Relaxed structures: P63mc InN(10-10) on Fm-3m CaO(100)

3 cells of InN(10-10) on 5 of CaO(100), with [1-210] along [011]; the film is strained by −1.3% and −4.3% in the plane and +2.7% along its normal. The learned potential PET-MAD placed the film on the substrate, for up to three pairs of terminations. DFT then relaxed up to 6 Å on each side of the interface, with the rest of the substrate held and the rest of the film rigid, and the same atoms of each slab alone.

The interface (40 Ca, 48 In, 48 N and 40 O atoms), relaxed in r2SCAN+rVV10:
176
Lattice="3.3892 0 0 0 16.9459 0 0 0 56" pbc="T T F"
Ca 1.695 1.692 6.871
O 3.389 3.386 6.902
Ca 1.695 5.081 6.871
O 3.389 6.775 6.902
Ca 1.695 8.47 6.871
O 3.389 10.165 6.902
Ca 1.695 11.859 6.871
O 3.389 13.554 6.902
Ca 1.695 15.248 6.871
O 3.389 16.943 6.902
Ca 0.001 -0.001 9.236
O 1.694 1.694 9.246
Ca 0.001 3.388 9.236
O 1.694 5.084 9.246
Ca 0.001 6.777 9.236
O 1.694 8.473 9.246
Ca 0.001 10.166 9.236
O 1.694 11.862 9.246
Ca 0.001 13.556 9.236
O 1.694 15.251 9.246
O 0 0 11.628
Ca 1.695 1.695 11.628
O 0 3.389 11.628
Ca 1.695 5.084 11.628
O 0 6.778 11.628
Ca 1.695 8.473 11.628
O 0 10.168 11.628
Ca 1.695 11.862 11.628
O 0 13.557 11.628
Ca 1.695 15.251 11.628
Ca 0 0 14.025
O 1.695 1.695 14.025
Ca 0 3.389 14.025
O 1.695 5.084 14.025
Ca 0 6.778 14.025
O 1.695 8.473 14.025
Ca 0 10.168 14.025
O 1.695 11.862 14.025
Ca 0 13.557 14.025
O 1.695 15.251 14.025
O 0 0 16.421
Ca 1.695 1.695 16.421
O 0 3.389 16.421
Ca 1.695 5.084 16.421
O 0 6.778 16.421
Ca 1.695 8.473 16.421
O 0 10.168 16.421
Ca 1.695 11.862 16.421
O 0 13.557 16.421
Ca 1.695 15.251 16.421
Ca 0 0 18.818
O 1.695 1.695 18.818
Ca 0 3.389 18.818
O 1.695 5.084 18.818
Ca 0 6.778 18.818
O 1.695 8.473 18.818
Ca 0 10.168 18.818
O 1.695 11.862 18.818
Ca 0 13.557 18.818
O 1.695 15.251 18.818
Ca 1.698 5.015 21.138
Ca 1.681 15.267 21.103
O 3.373 0.055 21.174
Ca 1.687 1.701 21.239
O 3.386 3.35 21.215
O 0.008 6.805 21.155
O 3.38 13.515 21.217
Ca 1.707 8.486 21.276
Ca 1.7 11.876 21.345
O 0.013 10.168 21.432
O 1.625 15.354 23.241
O 1.691 5.077 23.349
Ca 0.019 6.597 23.406
Ca 3.359 13.841 23.616
Ca 3.351 16.863 23.561
O 1.706 8.177 23.725
O 1.696 1.591 23.804
Ca 0.004 3.502 23.798
O 1.729 12.046 23.911
Ca 0.083 10.155 24.021
N 2.033 3.748 25.933
N 2.165 14.83 25.913
In 1.909 1.66 26.029
In 1.877 7.673 25.955
N 1.988 9.77 26.022
In 1.926 12.723 26.07
N 0.2 6.707 26.861
N 0.232 0.776 26.965
In 0.333 4.504 26.968
In 0.453 15.542 26.975
N 0.244 12.226 27.204
In 0.287 10.13 27.274
In 0.283 1.595 29.01
N 0.302 3.763 29.019
In 0.263 7.189 29.061
N 0.345 15.101 29.11
N 0.292 9.314 29.207
In 0.285 12.982 29.185
N 1.981 0.978 30.17
In 1.994 4.368 30.171
N 1.961 6.526 30.174
In 1.986 10.071 30.235
N 1.982 12.206 30.224
In 2.033 15.772 30.198
In 1.992 1.592 32.239
N 1.992 3.743 32.227
In 1.992 7.241 32.239
N 1.992 9.391 32.227
In 1.992 12.89 32.239
N 1.992 15.04 32.227
In 0.297 4.416 33.341
In 0.297 10.065 33.341
In 0.297 15.713 33.341
N 0.298 0.917 33.353
N 0.298 6.566 33.353
N 0.298 12.215 33.353
In 0.298 1.592 35.389
N 0.297 3.743 35.377
In 0.298 7.241 35.389
N 0.297 9.391 35.377
In 0.298 12.89 35.389
N 0.297 15.04 35.377
N 1.992 0.917 36.503
In 1.992 4.416 36.491
N 1.992 6.566 36.503
In 1.992 10.065 36.491
N 1.992 12.215 36.503
In 1.992 15.713 36.491
In 1.992 1.592 38.539
N 1.992 3.743 38.527
In 1.992 7.241 38.539
N 1.992 9.391 38.527
In 1.992 12.89 38.539
N 1.992 15.04 38.527
In 0.297 4.416 39.641
In 0.297 10.065 39.641
In 0.297 15.713 39.641
N 0.298 0.917 39.653
N 0.298 6.566 39.653
N 0.298 12.215 39.653
In 0.298 1.592 41.689
N 0.297 3.743 41.677
In 0.298 7.241 41.689
N 0.297 9.391 41.677
In 0.298 12.89 41.689
N 0.297 15.04 41.677
N 1.992 0.917 42.803
In 1.992 4.416 42.791
N 1.992 6.566 42.803
In 1.992 10.065 42.791
N 1.992 12.215 42.803
In 1.992 15.713 42.791
In 1.996 1.578 44.849
N 1.994 3.728 44.821
In 1.996 7.226 44.849
N 1.994 9.376 44.821
In 1.996 12.875 44.849
N 1.994 15.025 44.821
In 0.3 4.437 45.879
In 0.3 10.085 45.879
In 0.3 15.734 45.879
N 0.302 0.925 45.968
N 0.302 6.574 45.968
N 0.302 12.223 45.968
N 0.301 3.724 47.957
N 0.301 9.373 47.957
N 0.301 15.021 47.957
In 0.305 1.594 48.069
In 0.305 7.243 48.069
In 0.305 12.891 48.069
In 1.994 4.625 48.798
In 1.994 10.273 48.798
In 1.994 15.922 48.798
N 1.999 0.972 49.138
N 1.999 6.62 49.138
N 1.999 12.269 49.138

The strained slab of P63mc InN(10-10) alone (48 In and 48 N atoms), relaxed in r2SCAN+rVV10:
96
Lattice="3.3892 0 0 0 16.9459 0 0 0 38.4" pbc="T T F"
N 1.987 3.791 7.575
N 1.986 9.44 7.575
N 1.987 15.088 7.575
In 1.986 1.782 7.882
In 1.986 7.43 7.882
In 1.985 13.079 7.883
In 0.292 4.411 8.646
In 0.292 10.06 8.646
In 0.292 15.708 8.646
N 0.291 0.893 8.756
N 0.291 6.542 8.756
N 0.291 12.19 8.756
In 0.29 1.608 10.823
N 0.29 3.745 10.751
In 0.29 7.257 10.823
N 0.29 9.393 10.751
In 0.29 12.905 10.823
N 0.29 15.042 10.751
N 1.985 0.901 11.894
In 1.985 4.401 11.863
N 1.985 6.55 11.894
In 1.985 10.049 11.863
N 1.985 12.199 11.894
In 1.985 15.698 11.863
In 1.983 1.587 13.923
N 1.982 3.737 13.911
In 1.983 7.235 13.923
N 1.982 9.386 13.911
In 1.983 12.884 13.923
N 1.982 15.034 13.911
N 0.288 0.912 15.037
In 0.287 4.41 15.025
N 0.288 6.56 15.037
In 0.287 10.059 15.025
N 0.288 12.209 15.037
In 0.287 15.707 15.025
In 0.288 1.587 17.073
N 0.288 3.737 17.061
In 0.288 7.235 17.073
N 0.288 9.386 17.061
In 0.288 12.884 17.073
N 0.288 15.034 17.061
N 1.983 0.912 18.187
In 1.982 4.41 18.176
N 1.983 6.56 18.187
In 1.982 10.059 18.176
N 1.983 12.209 18.187
In 1.982 15.707 18.176
In 1.983 1.587 20.223
N 1.982 3.737 20.211
In 1.983 7.235 20.223
N 1.982 9.386 20.211
In 1.983 12.884 20.223
N 1.982 15.034 20.211
N 0.288 0.912 21.337
In 0.287 4.41 21.326
N 0.288 6.56 21.337
In 0.287 10.059 21.326
N 0.288 12.209 21.337
In 0.287 15.707 21.326
In 0.288 1.587 23.373
N 0.288 3.737 23.361
In 0.288 7.235 23.373
N 0.288 9.386 23.361
In 0.288 12.884 23.373
N 0.288 15.034 23.361
N 1.983 0.912 24.487
In 1.982 4.41 24.476
N 1.983 6.56 24.487
In 1.982 10.059 24.476
N 1.983 12.209 24.487
In 1.982 15.707 24.476
In 1.987 1.572 26.534
N 1.985 3.722 26.505
In 1.987 7.221 26.534
N 1.985 9.37 26.505
In 1.987 12.869 26.534
N 1.985 15.019 26.505
In 0.29 4.431 27.564
In 0.29 10.079 27.564
In 0.29 15.728 27.564
N 0.292 0.92 27.652
N 0.292 6.568 27.652
N 0.292 12.217 27.652
N 0.291 3.718 29.642
N 0.291 9.367 29.642
N 0.291 15.015 29.642
In 0.295 1.588 29.754
In 0.295 7.237 29.754
In 0.295 12.886 29.754
In 1.985 4.619 30.482
In 1.985 10.268 30.482
In 1.985 15.916 30.482
N 1.99 0.966 30.823
N 1.99 6.615 30.823
N 1.99 12.263 30.823
